Relaxed point defects in TlKSnSe5 (I4/mcm)

Each is one defect in a periodic cell, named by the atoms that it adds and removes. Nearby atoms may have rearranged, and its site needn't be the most stable one. Unless it was free, the lattice is the bulk crystal's, which may come from another functional.

One interstitial Tl atom (K8Se40Sn8Tl9, charge -3), loosely relaxed in r2SCAN+rVV10:
65
Lattice="-7.9124 -7.9124 0 7.9124 -7.9124 0 0 0 14.0264" pbc="T T T"
K -3.982 -11.827 0.025
K 4.013 -11.595 0.005
Se 3.839 -8.111 0.021
K 0.439 -7.888 0.068
Tl -2.993 -7.168 0.09
Se -1.369 -13.144 1.833
Se 1.4 -2.437 1.849
Se 1.458 -10.436 1.927
Se -1.29 -5.174 1.893
Se -2.49 -9.298 2.082
Se 5.174 -9.245 2.066
Se 2.392 -6.138 2.121
Se -5.348 -6.213 2.325
Tl 0.01 -15.747 3.453
Sn 0.054 -11.83 3.509
Sn 3.818 -7.668 3.516
Tl -3.871 -11.795 3.574
Sn -3.907 -7.819 3.576
Tl -0.002 -7.786 3.563
Tl -3.793 -3.868 3.635
Sn 0.208 -3.943 3.563
Se 1.38 -13.206 5.22
Se -1.278 -10.495 5.224
Se -5.317 -9.254 5.164
Se 2.566 -9.213 5.153
Se 5.323 -6.49 5.247
Se 1.541 -5.332 5.201
Se -1.205 -2.565 5.208
Se -2.492 -6.544 5.326
K -3.881 -11.868 7.034
Se 0.045 -11.918 6.982
K -7.895 -7.922 7.004
Se -3.9 -7.947 7.038
Se 3.997 -7.936 7.001
K -3.888 -3.98 7.012
Se 0.101 -3.991 7.022
K 0.095 -7.94 7.051
Se -5.272 -9.405 8.816
Se 2.64 -9.407 8.79
Se 1.501 -5.452 8.791
Se -1.335 -2.691 8.829
Se 1.43 -13.299 8.864
Se -1.377 -10.456 8.882
Se -2.491 -6.643 8.904
Se 5.395 -6.588 8.887
Sn 0.057 -11.841 10.447
Sn 0.131 -4.051 10.436
Sn -3.818 -8.136 10.505
Sn 4.07 -8.106 10.481
Tl -3.822 -4.055 10.465
Tl 4.027 -4.053 10.522
Tl 0.029 -0.15 10.453
Tl 0.093 -7.988 10.555
Se 5.566 -9.657 11.743
Se -5.385 -6.592 11.918
Se -1.296 -13.203 12.143
Se 2.75 -6.688 12.127
Se -1.263 -5.382 12.141
Se 1.411 -2.578 12.111
Se 1.473 -10.543 12.156
Se -2.457 -9.431 12.168
Se -5.638 -8.119 13.721
Se 0.079 -11.827 14.002
K 7.082 -7.957 13.978
Se 0.065 -3.841 13.998

One interstitial Tl atom (K8Se40Sn8Tl9, charge +2, atomic moments summing to 0.7 μB), loosely relaxed in r2SCAN+rVV10:
65
Lattice="-7.9124 -7.9124 0 7.9124 -7.9124 0 0 0 14.0264" pbc="T T T"
Se -3.929 -7.973 0.018
Se 3.974 -7.868 0.045
Se -1.327 -12.856 1.616
Se 1.561 -10.321 1.728
Se -1.486 -5.497 1.733
Se 1.441 -2.98 1.722
Se 2.541 -6.522 1.828
Se -2.505 -9.326 1.851
Se -5.227 -6.634 1.891
Se 5.305 -9.193 1.98
Sn 0.14 -11.608 3.376
Tl -6.956 -8.797 3.378
Sn -0.054 -4.259 3.43
Tl -1.038 -14.762 3.535
Tl 0.016 -7.902 3.477
Sn -3.643 -7.821 3.549
Tl 4.05 -4.05 3.481
Tl -3.916 -3.993 3.471
Sn 3.664 -8.005 3.566
Se 1.317 -13.217 5.003
Se -1.269 -2.612 4.979
Se -1.374 -10.478 5.08
Se 2.409 -9.483 5.189
Se -4.98 -9.312 5.2
Se 1.408 -5.395 5.175
Se -2.419 -6.388 5.253
Se 4.899 -6.571 5.37
Se -0.031 -11.893 6.906
Se 0.066 -3.967 6.946
K -7.893 -7.919 6.955
K 0.021 -7.923 7.019
K -3.943 -3.943 7.009
K -3.974 -11.844 7.069
Se -3.843 -7.754 7.105
Se 3.771 -8.136 7.157
Se -1.359 -10.497 8.723
Se 1.407 -13.286 8.785
Se -5.245 -9.207 8.797
Se 5.224 -6.676 8.844
Se 1.402 -5.348 8.836
Se -1.346 -2.568 8.756
Se -2.535 -6.497 8.945
Se 2.531 -9.439 9.032
Sn 0.066 -11.832 10.366
Sn -0.005 -3.948 10.421
Tl -3.922 -11.871 10.484
Tl 0.004 -7.951 10.475
Tl -3.918 -3.962 10.505
Tl 0.004 -0.018 10.48
Sn 3.951 -7.995 10.613
Sn -3.925 -7.93 10.568
Se 1.506 -10.43 11.968
Se -1.402 -5.391 12.023
Se -1.261 -13.128 12.102
Se 2.568 -6.521 12.144
Se -2.549 -9.325 12.191
Se -5.327 -6.556 12.176
Se 1.29 -2.648 12.198
Se 5.369 -9.285 12.284
Se 0.216 -11.679 13.829
K 0.015 -7.919 13.947
Se -0.129 -4.069 13.881
K 3.977 -3.982 13.903
K -0.01 -15.736 13.994
K -3.935 -3.972 13.976

One interstitial Tl atom (K8Se40Sn8Tl9, charge -4, atomic moments summing to 0.7 μB), loosely relaxed in r2SCAN+rVV10:
65
Lattice="-7.9124 -7.9124 0 7.9124 -7.9124 0 0 0 14.0264" pbc="T T T"
Se 0.079 -11.798 0.024
K -3.978 -11.727 0.018
K 6.834 -7.829 -0.001
Tl -3.148 -7.132 0.017
K 0.269 -7.879 0.113
Se 0.061 -3.767 0.061
Se 1.497 -2.184 1.658
Se -1.21 -5.077 1.826
Se -1.363 -13.097 1.879
Se 1.471 -10.462 1.926
Se -2.503 -9.29 2.024
Se -5.39 -6.342 2.149
Se 2.384 -6.062 2.123
Se 5.255 -9.318 2.215
Sn 3.799 -7.685 3.472
Tl -0.04 -0.043 3.504
Tl -3.809 -11.758 3.597
Sn 0.095 -11.825 3.574
Sn -3.934 -7.877 3.554
Tl -0.009 -7.757 3.577
Tl -3.674 -3.953 3.587
Sn 0.628 -4.042 3.585
Se 2.587 -9.269 5.123
Se 1.422 -13.255 5.233
Se -1.319 -10.471 5.196
Se -5.339 -9.299 5.175
Se -2.495 -6.552 5.217
Se 5.316 -6.507 5.208
Se -1.192 -2.747 5.244
Se 1.464 -5.634 5.455
Se 0.051 -11.935 7.026
Se -3.897 -7.967 7.049
Se 4.015 -7.982 6.95
Se 0 -4.065 7.008
K -3.834 -3.982 6.995
K 3.917 -4.042 7.042
K -0.03 -0.067 7.01
K 0.037 -8.037 7.087
Se 2.634 -9.401 8.749
Se 1.422 -13.275 8.812
Se -1.333 -10.544 8.849
Se -5.252 -9.323 8.806
Se 5.403 -6.586 8.839
Se -1.269 -2.651 8.807
Se -2.473 -6.633 8.862
Se 1.514 -5.525 8.974
Sn 4.088 -8.099 10.424
Tl -3.794 -4.027 10.394
Tl -3.848 -11.895 10.504
Sn 0.117 -11.853 10.494
Sn -3.884 -7.973 10.541
Sn 0.155 -3.989 10.457
Tl -7.805 -7.97 10.552
Tl 0.081 -7.964 10.57
Se 5.599 -9.585 11.746
Se -5.298 -6.341 11.85
Se 1.544 -2.512 12.023
Se -1.33 -13.164 12.144
Se -2.49 -9.393 12.081
Se -1.24 -5.331 12.134
Se 1.507 -10.517 12.192
Se 2.742 -6.746 12.175
K 4.119 -11.547 13.997
Se -5.911 -8.333 13.954
Se 3.583 -8.156 13.957

One interstitial Sn atom (K8Se40Sn9Tl8, charge +2), loosely relaxed in r2SCAN+rVV10:
65
Lattice="-7.9124 -7.9124 0 7.9124 -7.9124 0 0 0 14.0264" pbc="T T T"
K -0.015 -15.739 0.006
Se 1.412 -11.795 0.018
Sn -1.231 -11.421 0.004
Se -4.027 -7.854 0.024
Se 3.928 -7.857 -0.001
K 3.381 -4.008 -0.001
K -3.405 -3.94 0.011
Se -5.337 -6.512 1.848
Se -1.243 -5.369 1.834
Se -2.666 -9.278 1.897
Se 5.343 -9.221 1.87
Se 2.493 -6.538 1.858
Se 1.311 -2.465 1.929
Se -1.447 -13.303 1.95
Se 1.566 -10.407 2.161
Sn 3.853 -7.946 3.467
Tl -3.824 -4.099 3.525
Sn 0.016 -3.954 3.542
Tl 3.873 -3.956 3.523
Sn -0.036 -11.929 3.583
Sn -4.017 -7.893 3.571
Tl 7.886 -7.933 3.552
Tl -0.155 -7.806 3.557
Se 2.368 -9.468 4.832
Se -5.433 -9.304 5.143
Se -1.403 -2.583 5.149
Se 1.358 -13.278 5.212
Se -1.436 -10.517 5.151
Se 1.347 -5.345 5.216
Se -2.643 -6.567 5.273
Se 5.152 -6.636 5.292
Se -0.041 -11.893 7.013
K 3.864 -11.76 7.018
Se -4.047 -7.95 7.04
K 0.048 -7.982 7.021
K 7.905 -7.915 7.017
Se 3.9 -7.848 7.022
Se -0.031 -3.98 7.015
K 3.859 -3.882 7.023
Se -1.432 -10.51 8.814
Se 5.155 -6.644 8.775
Se -1.409 -2.568 8.816
Se 1.364 -13.271 8.884
Se -5.435 -9.303 8.855
Se -2.645 -6.571 8.852
Se 1.343 -5.346 8.891
Se 2.376 -9.458 9.141
Sn -0.04 -11.872 10.448
Sn -4.033 -7.946 10.502
Tl -0.162 -7.865 10.495
Tl -3.854 -4.032 10.514
Sn -0.009 -3.895 10.481
Tl 3.876 -3.902 10.513
Tl -0.046 -0.046 10.48
Sn 3.851 -7.998 10.561
Se -1.452 -13.284 12.045
Se 1.538 -10.418 11.989
Se 2.502 -6.531 12.123
Se -1.282 -5.347 12.141
Se -2.687 -9.303 12.216
Se 5.339 -9.199 12.234
Se -5.354 -6.509 12.157
Se 1.271 -2.45 12.159
K 0.04 -7.867 14.022
Se 0.01 -3.879 14.023

One interstitial Sn atom (K8Se40Sn9Tl8, charge +4), loosely relaxed in r2SCAN+rVV10:
65
Lattice="-7.9124 -7.9124 0 7.9124 -7.9124 0 0 0 14.0264" pbc="T T T"
Se -0.046 -3.924 0.052
Se -1.558 -13.387 1.706
Se 5.246 -9.008 1.739
Se -2.507 -9.346 1.801
Se -5.382 -6.672 1.786
Se 2.403 -6.414 1.754
Se 1.377 -2.572 1.874
Se -1.374 -5.248 1.972
Se 1.225 -10.748 2.104
Sn 2.734 -12.55 3.342
Tl -2.895 -3.133 3.446
Sn -3.904 -8.045 3.469
Sn 3.867 -7.592 3.474
Tl 3.863 -3.899 3.487
Tl -0.033 -0.069 3.483
Sn -0.562 -12.001 3.592
Tl -0.022 -7.945 3.556
Sn 0.332 -4.159 3.571
Se -5.381 -9.295 5.111
Se 2.728 -9.268 5.064
Se -2.699 -6.484 5.077
Se 5.413 -6.402 5.108
Se 1.109 -13.297 5.176
Se -1.551 -10.374 5.244
Se 1.573 -5.558 5.267
Se -1.042 -2.694 5.27
Se -3.982 -7.882 6.952
K -0.013 -7.913 7.046
Se 4.016 -7.925 6.989
K -3.96 -3.981 7.003
K 3.937 -3.976 7.037
Se -0.068 -11.662 7.137
K 7.867 -7.914 7.068
Se 0.08 -4.23 7.189
Se 2.661 -9.254 8.714
Se -5.331 -9.305 8.765
Se -2.561 -6.529 8.824
Se -1.274 -2.72 8.801
Se 1.355 -13.195 8.864
Se -1.356 -10.493 8.877
Se 5.381 -6.488 8.894
Se 1.452 -5.39 9.029
Sn -3.989 -7.895 10.395
Sn 3.973 -7.896 10.443
Tl -3.979 -11.796 10.507
Tl 3.966 -11.832 10.48
Tl -0.003 -7.971 10.538
Tl 0.011 -0.083 10.499
Sn 0.04 -11.884 10.579
Sn -0.001 -3.985 10.624
Se 2.535 -6.477 12.037
Se -1.422 -13.273 12.15
Se -2.619 -9.266 12.148
Se -5.303 -6.559 12.104
Se 5.22 -9.226 12.215
Se -1.419 -5.367 12.188
Se 1.344 -10.53 12.261
Se 1.346 -2.595 12.277
Se -3.785 -7.934 13.838
Se 3.694 -7.86 13.881
K -3.937 -3.954 13.926
K 0.001 -0.015 13.94
Se -0.099 -12.068 14.012
K -0.019 -7.902 14.013
K 3.914 -3.941 13.99

One interstitial Sn atom (K8Se40Sn9Tl8, charge -2), loosely relaxed in r2SCAN+rVV10:
65
Lattice="-7.9124 -7.9124 0 7.9124 -7.9124 0 0 0 14.0264" pbc="T T T"
Se 0.006 -11.805 0.036
K 3.971 -11.762 0.047
K 0.193 -7.896 0.028
K 7.51 -7.589 0.08
Sn -3.461 -7.395 0.073
Se 2.67 -6.438 1.844
Se -1.35 -5.316 1.815
Se 1.527 -2.433 1.758
Se -1.401 -13.088 1.913
Se 1.445 -10.456 1.925
Se 5.383 -9.28 1.935
Se -2.473 -9.213 2.021
Se -5.323 -6.282 2.156
Tl -3.947 -11.78 3.537
Tl -7.783 -7.96 3.519
Tl 0.021 -7.824 3.541
Sn 4.017 -7.832 3.516
Sn 0.212 -3.947 3.508
Sn 0.066 -11.824 3.579
Sn -3.901 -7.799 3.585
Tl -3.766 -3.935 3.589
Se 1.414 -13.226 5.247
Se -1.339 -10.441 5.164
Se -5.277 -9.244 5.197
Se 2.658 -9.24 5.151
Se 5.407 -6.507 5.201
Se -2.469 -6.488 5.256
Se 1.47 -5.452 5.289
Se -1.254 -2.628 5.252
Se 0.122 -4.027 6.944
K -3.908 -11.907 7.023
Se 0.089 -11.897 7.038
K 0.044 -7.977 7.021
Se 4.064 -7.907 7.008
K -3.901 -3.946 7.027
Se -3.882 -7.884 7.056
K 0.005 -0.035 7.067
Se 2.657 -9.302 8.8
Se -5.25 -9.245 8.841
Se 1.473 -5.551 8.798
Se -1.356 -2.678 8.798
Se 1.415 -13.239 8.88
Se -1.325 -10.48 8.852
Se 5.44 -6.556 8.938
Se -2.477 -6.53 8.898
Sn -0.025 -4.206 10.352
Tl -3.953 -11.817 10.471
Sn 0.046 -11.834 10.509
Tl 0.041 -8.034 10.519
Sn 4 -7.951 10.497
Tl -3.871 -3.915 10.492
Sn -3.88 -7.883 10.553
Tl 0.136 -0.212 10.638
Se -5.295 -6.268 11.881
Se 1.341 -2.841 11.936
Se -1.388 -13.156 12.137
Se -2.449 -9.293 12.103
Se 1.434 -10.509 12.215
Se 5.322 -9.303 12.229
Se 2.669 -6.527 12.152
Se -1.408 -5.452 12.168
Se -5.549 -8.88 13.841
K -3.888 -11.712 13.998
Se 3.99 -7.877 14.021
Se -0.049 -4.04 13.963

One interstitial Sn atom (K8Se40Sn9Tl8, charge -4), loosely relaxed in r2SCAN+rVV10:
65
Lattice="-7.9124 -7.9124 0 7.9124 -7.9124 0 0 0 14.0264" pbc="T T T"
K -3.757 -11.737 0.049
K 3.736 -11.715 0.043
K -0.35 -15.211 0.122
Sn -3.481 -7.394 0.063
Se 1.507 -2.455 1.728
Se 2.611 -6.473 1.843
Se -1.383 -5.334 1.796
Se 5.379 -9.286 1.901
Se 1.373 -10.468 2.04
Se -2.518 -9.222 2.03
Se -5.37 -6.285 2.164
Se -1.648 -13.392 2.344
Tl 0.022 -7.917 3.526
Sn 4.02 -7.826 3.5
Sn 0.188 -3.983 3.478
Tl 0.063 -0.068 3.542
Sn -0.035 -11.909 3.553
Tl -4.006 -11.796 3.587
Sn -3.946 -7.807 3.594
Tl -3.86 -3.908 3.578
Se -1.363 -10.458 5.181
Se -5.293 -9.237 5.245
Se 2.708 -9.207 5.216
Se -2.502 -6.479 5.245
Se 5.421 -6.506 5.155
Se -1.266 -2.661 5.235
Se 1.398 -13.235 5.252
Se 1.451 -5.48 5.277
Se 0.148 -4.033 6.935
K -3.852 -11.965 7.044
Se 0.099 -11.896 7.017
K 0.054 -7.985 7.002
Se 4.101 -7.915 6.993
K -3.884 -3.909 7.031
Se -3.886 -7.869 7.056
K 7.877 -7.929 7.069
Se 1.459 -13.23 8.82
Se -1.293 -10.436 8.826
Se 2.612 -9.362 8.833
Se 1.504 -5.546 8.756
Se -1.292 -2.665 8.811
Se -5.236 -9.235 8.855
Se -2.463 -6.511 8.859
Se 5.471 -6.583 9.009
Sn 0.002 -4.246 10.353
Tl -3.843 -11.834 10.481
Sn 0.218 -11.701 10.466
Tl 0.093 -8.017 10.481
Sn 3.971 -8.02 10.493
Sn -3.85 -7.853 10.54
Tl -3.827 -3.867 10.485
Tl 0.157 -0.19 10.688
Se 1.709 -10.283 11.918
Se -5.273 -6.227 11.86
Se 1.379 -2.899 11.939
Se -1.295 -12.998 12.09
Se -2.44 -9.272 12.105
Se 2.704 -6.509 12.14
Se -1.387 -5.472 12.19
Se 5.382 -9.276 12.268
Se -5.593 -8.865 13.817
Se -0.244 -11.777 13.975
K 0.216 -8.115 13.999
Se 4.016 -7.869 14.011
Se -0.036 -4.056 13.953

One interstitial Sn atom (K8Se40Sn9Tl8, charge -1, atomic moments summing to 0.7 μB), loosely relaxed in r2SCAN+rVV10:
65
Lattice="-7.9124 -7.9124 0 7.9124 -7.9124 0 0 0 14.0264" pbc="T T T"
K 3.953 -11.789 0.009
K -3.882 -11.698 0.042
K 0.27 -7.904 0.01
Se 3.99 -7.908 0.012
Se -0.006 -3.994 0.097
Se -5.536 -8.753 0.188
Se 2.702 -6.48 1.835
Se -1.37 -5.392 1.831
Se -1.376 -13.137 1.855
Se 1.45 -10.499 1.898
Se 5.354 -9.321 1.915
Se -2.363 -9.244 1.942
Se -5.32 -6.426 2.053
Se 1.358 -2.711 2.064
Sn 0.039 -11.85 3.544
Tl -7.818 -7.967 3.48
Sn -3.826 -7.882 3.504
Tl 0.081 -7.917 3.533
Sn 4.026 -7.871 3.532
Tl -3.911 -11.866 3.561
Tl -3.897 -3.988 3.557
Sn 0.002 -4.132 3.667
Se -1.342 -10.447 5.136
Se -5.245 -9.269 5.125
Se 1.404 -13.244 5.201
Se 2.66 -9.285 5.152
Se -2.471 -6.514 5.198
Se 5.415 -6.525 5.195
Se -1.355 -2.622 5.24
Se 1.452 -5.45 5.327
K -3.879 -11.89 7.032
Se 0.071 -11.887 7.014
K 0.057 -7.964 7.018
K -7.892 -7.93 7.012
Se -3.874 -7.881 6.981
Se 4.039 -7.903 7.025
K -3.91 -3.955 7.031
Se 0.073 -3.973 7.067
Se 1.406 -13.234 8.846
Se -1.314 -10.466 8.822
Se -5.277 -9.26 8.773
Se 2.634 -9.264 8.809
Se -2.46 -6.514 8.831
Se -1.287 -2.597 8.834
Se 5.406 -6.535 8.921
Se 1.446 -5.384 8.863
Sn -3.904 -7.873 10.433
Tl -3.961 -11.789 10.502
Sn 0.06 -11.812 10.482
Tl 0.043 -7.924 10.509
Sn 3.989 -7.926 10.512
Sn 0.093 -3.971 10.528
Tl -3.861 -3.927 10.458
Tl -7.781 -7.987 10.558
Se -5.279 -6.301 11.841
Se -2.497 -9.291 12.032
Se -1.394 -13.135 12.094
Se 1.44 -10.493 12.182
Se 5.311 -9.334 12.177
Se 2.673 -6.486 12.16
Se -1.342 -5.351 12.178
Se 1.435 -2.555 12.252
Sn -3.323 -7.42 13.91
Se 0.025 -11.826 14.024
K 7.435 -7.655 13.984

One interstitial Sn atom (K8Se40Sn9Tl8, charge -3, atomic moments summing to 0.6 μB), loosely relaxed in r2SCAN+rVV10:
65
Lattice="-7.9124 -7.9124 0 7.9124 -7.9124 0 0 0 14.0264" pbc="T T T"
K -3.813 -11.732 0.018
K 3.878 -11.742 0.037
K -0.313 -15.41 0.087
Sn -3.456 -7.404 0.055
Se 2.641 -6.452 1.836
Se -1.401 -5.36 1.805
Se 1.477 -2.502 1.806
Se 5.387 -9.281 1.908
Se 1.405 -10.47 1.967
Se -2.466 -9.215 2.038
Se -1.523 -13.249 2.105
Se -5.354 -6.285 2.147
Tl -7.822 -7.962 3.528
Tl 0.031 -7.881 3.536
Sn 4.033 -7.814 3.496
Sn 0.129 -3.992 3.507
Sn 0.009 -11.871 3.56
Tl -3.976 -11.797 3.562
Sn -3.921 -7.797 3.574
Tl -3.853 -3.918 3.58
Se 5.433 -6.469 5.133
Se 1.408 -13.224 5.246
Se -1.34 -10.446 5.174
Se -5.276 -9.229 5.215
Se 2.699 -9.202 5.183
Se -2.491 -6.473 5.245
Se -1.284 -2.628 5.246
Se 1.446 -5.439 5.286
K -3.879 -11.931 7.027
Se 0.097 -11.893 7.024
K 0.056 -7.977 7.016
Se -3.878 -7.866 7.044
Se 4.078 -7.888 7
Se 0.127 -4.006 6.952
K -3.891 -3.922 7.035
K 7.889 -7.93 7.059
Se -1.323 -10.465 8.842
Se -5.237 -9.247 8.839
Se 1.481 -5.515 8.779
Se -1.338 -2.652 8.81
Se 1.431 -13.242 8.853
Se 2.638 -9.325 8.852
Se -2.467 -6.51 8.877
Se 5.461 -6.541 8.978
Sn -0.027 -4.206 10.366
Tl -3.923 -11.814 10.49
Sn 0.11 -11.781 10.482
Tl 0.081 -8.021 10.496
Sn 4.008 -7.965 10.5
Sn -3.862 -7.87 10.534
Tl -3.877 -3.889 10.491
Tl 0.15 -0.201 10.635
Se -5.289 -6.274 11.877
Se 1.553 -10.4 12.04
Se 1.34 -2.853 11.971
Se -1.336 -13.108 12.122
Se -2.434 -9.281 12.091
Se 2.687 -6.516 12.147
Se 5.362 -9.286 12.249
Se -1.411 -5.467 12.18
Se -5.508 -8.941 13.887
Se -0.058 -11.831 14.015
K 0.211 -7.979 14.024
Se 4.014 -7.877 14.017
Se -0.061 -4.064 13.97

One interstitial Se atom (K8Se41Sn8Tl8, charge +2), loosely relaxed in r2SCAN+rVV10:
65
Lattice="-7.9124 -7.9124 0 7.9124 -7.9124 0 0 0 14.0264" pbc="T T T"
K 3.961 -11.851 0.039
Se -0.005 -3.919 -0.001
Se 0.002 -11.901 0.073
Se -5.809 -6.668 0.557
Se -2.722 -9.098 1.711
Se 2.585 -6.518 1.705
Se -1.38 -13.225 1.837
Se -1.375 -5.254 1.842
Se 1.381 -2.548 1.836
Se 1.345 -10.524 1.917
Se 5.227 -9.342 1.949
Se -5.494 -6.043 2.784
Tl -0.054 -7.864 3.463
Tl 7.789 -7.921 3.462
Sn 3.882 -7.831 3.481
Sn 0.089 -3.976 3.519
Tl 3.943 -3.954 3.477
Sn -0.107 -11.812 3.579
Sn -3.88 -7.902 3.618
Tl -3.694 -3.746 3.688
Se -1.522 -10.385 5.099
Se -5.332 -9.341 5.098
Se 2.52 -9.279 5.086
Se 1.452 -5.398 5.112
Se -2.485 -6.549 5.244
Se 5.306 -6.546 5.155
Se -1.238 -2.573 5.211
Se 1.232 -13.144 5.307
Se -3.907 -7.983 6.957
K 0.034 -7.985 6.998
Se 3.919 -7.966 6.977
K -7.88 -7.907 6.993
K -3.964 -4.011 7.045
Se 0.04 -4.014 7.038
K 4.014 -4.032 6.993
Se -0.147 -11.844 7.121
Se -5.321 -9.436 8.682
Se 1.255 -13.196 8.834
Se 2.552 -9.322 8.762
Se -2.49 -6.614 8.771
Se -1.292 -2.657 8.775
Se 5.321 -6.612 8.852
Se 1.409 -5.394 8.909
Se -1.432 -10.46 9.065
Sn -3.857 -8.123 10.276
Tl -3.928 -3.972 10.445
Sn 3.917 -7.987 10.464
Tl 0.05 -7.94 10.509
Sn 0.041 -3.98 10.526
Tl 3.951 -4.045 10.487
Tl 0.015 -0.088 10.479
Sn -0.008 -11.874 10.626
Se -5.207 -6.57 11.755
Se -2.46 -9.417 11.958
Se 5.199 -9.448 12.066
Se 2.595 -6.578 12.149
Se -1.382 -5.332 12.14
Se -1.345 -13.345 12.211
Se 1.399 -2.582 12.187
Se 1.434 -10.556 12.25
Se -3.786 -7.788 13.698
K 7.408 -8.272 13.937
K -3.93 -11.855 13.986
K 0.035 -7.923 13.99
Se 3.858 -7.949 13.983

One interstitial Se atom (K8Se41Sn8Tl8, charge -2), loosely relaxed in r2SCAN+rVV10:
65
Lattice="-7.9124 -7.9124 0 7.9124 -7.9124 0 0 0 14.0264" pbc="T T T"
Se -5.582 -6.369 0.331
Se -3.852 -8.051 0.505
Se 2.577 -6.537 1.717
Se -1.349 -13.365 1.791
Se 1.471 -10.538 1.841
Se -1.404 -5.343 1.87
Se 1.37 -2.568 1.921
Se 5.298 -9.304 1.959
Se -2.092 -9.808 2.108
Se -5.712 -6.167 2.787
Sn -3.854 -8.018 3.16
Sn -0.277 -11.631 3.402
Tl 0.001 -7.898 3.495
Sn 3.896 -7.848 3.494
Sn -0.002 -3.995 3.538
Tl 3.956 -4.003 3.506
Tl 3.96 -11.794 3.585
Tl 7.798 -7.891 3.557
Se -5.248 -9.326 4.976
Se 2.541 -9.254 5.138
Se -2.569 -6.661 5.057
Se 1.124 -13.027 5.166
Se 5.272 -6.53 5.214
Se 1.392 -5.39 5.154
Se -1.333 -2.634 5.25
Se -1.487 -10.405 5.32
Se -3.935 -7.935 6.779
Se -0.148 -11.763 7.01
K -7.787 -7.896 6.971
K -0.012 -7.909 7.015
Se 3.915 -7.9 6.994
K -4.003 -4.094 6.981
Se 0.028 -4.003 7.038
K 3.927 -3.971 7.014
Se 1.305 -13.218 8.803
Se -5.334 -9.402 8.75
Se 2.539 -9.318 8.808
Se -2.502 -6.563 8.785
Se -1.319 -2.623 8.779
Se 5.325 -6.55 8.876
Se 1.415 -5.389 8.947
Se -1.488 -10.414 8.968
Sn -3.861 -8.064 10.361
Tl -3.985 -4.016 10.429
Tl -3.929 -11.831 10.525
Sn -0.032 -11.844 10.483
Tl -0.041 -7.986 10.528
Tl -7.829 -7.933 10.45
Sn 3.91 -7.946 10.467
Sn 0.023 -3.955 10.512
Se -5.346 -6.514 11.669
Se -2.497 -9.403 11.995
Se -1.34 -13.296 12.134
Se 5.285 -9.331 12.081
Se -1.383 -5.333 12.139
Se 1.393 -10.562 12.19
Se 2.585 -6.577 12.187
Se 1.357 -2.596 12.245
Se 0.023 -11.92 14.019
K -3.833 -11.755 14.019
K 4.116 -11.686 13.995
K -0.135 -8.051 14.02
K 7.61 -8.128 13.98
Se 3.918 -7.926 13.989
Se -0.017 -3.952 14.022

One interstitial Se atom (K8Se41Sn8Tl8, charge -4), loosely relaxed in r2SCAN+rVV10:
65
Lattice="-7.9124 -7.9124 0 7.9124 -7.9124 0 0 0 14.0264" pbc="T T T"
Se 3.95 -7.912 0.024
K -0.072 -15.544 0.065
Se 0.074 -3.903 0.102
Se -2.967 -6.535 0.234
Se 2.574 -6.557 1.806
Se 5.314 -9.308 1.856
Se 1.429 -2.496 1.861
Se 1.244 -10.488 1.988
Se -1.655 -13.505 2.137
Se -2.594 -9.438 2.122
Se -1.133 -5.297 2.089
Se -5.695 -6.289 2.192
Sn -4.091 -7.839 3.368
Sn -0.037 -12.105 3.464
Tl -3.909 -11.888 3.539
Tl -0.028 -7.968 3.537
Sn 4.043 -7.811 3.512
Tl -3.934 -3.965 3.461
Tl 7.854 -7.906 3.581
Sn 0.185 -3.855 3.669
Se -5.332 -9.269 5.131
Se 2.653 -9.258 5.13
Se -2.646 -6.532 5.104
Se 1.382 -13.29 5.221
Se -1.282 -10.596 5.202
Se 5.392 -6.495 5.195
Se -1.359 -2.568 5.231
Se 1.522 -5.288 5.305
Se -3.93 -7.897 6.871
K -3.81 -11.891 7.004
Se 0.014 -11.872 6.964
K 3.912 -11.853 6.98
Se 3.982 -7.969 7.026
K -7.901 -7.904 7.035
K 0.136 -7.893 6.997
Se 0.057 -3.981 7.115
Se -5.262 -9.407 8.725
Se -2.495 -6.508 8.711
Se -1.331 -10.442 8.771
Se 1.527 -5.26 8.814
Se 2.63 -9.365 8.885
Se 5.341 -6.578 8.916
Se -1.319 -2.632 8.859
Se 1.49 -13.313 8.979
Sn -3.724 -8.097 10.285
Sn 0.12 -11.722 10.447
Tl 0.071 -7.859 10.433
Tl -3.842 -11.845 10.507
Sn 3.944 -7.97 10.548
Tl -3.826 -3.978 10.507
Tl -0.043 -0.106 10.487
Sn 0.073 -4.022 10.606
Se 1.627 -10.205 11.763
Se -2.26 -9.432 11.819
Se -5.381 -6.753 11.8
Se -1.229 -13.144 12.085
Se 5.372 -9.295 12.22
Se 2.613 -6.497 12.167
Se -1.379 -5.436 12.274
Se 1.403 -2.517 12.332
Se -4.633 -8.102 13.633
K -3.644 -11.759 14.006
Se -0.039 -11.785 13.992
K 3.423 -11.672 13.97
K -0.079 -8.201 13.984
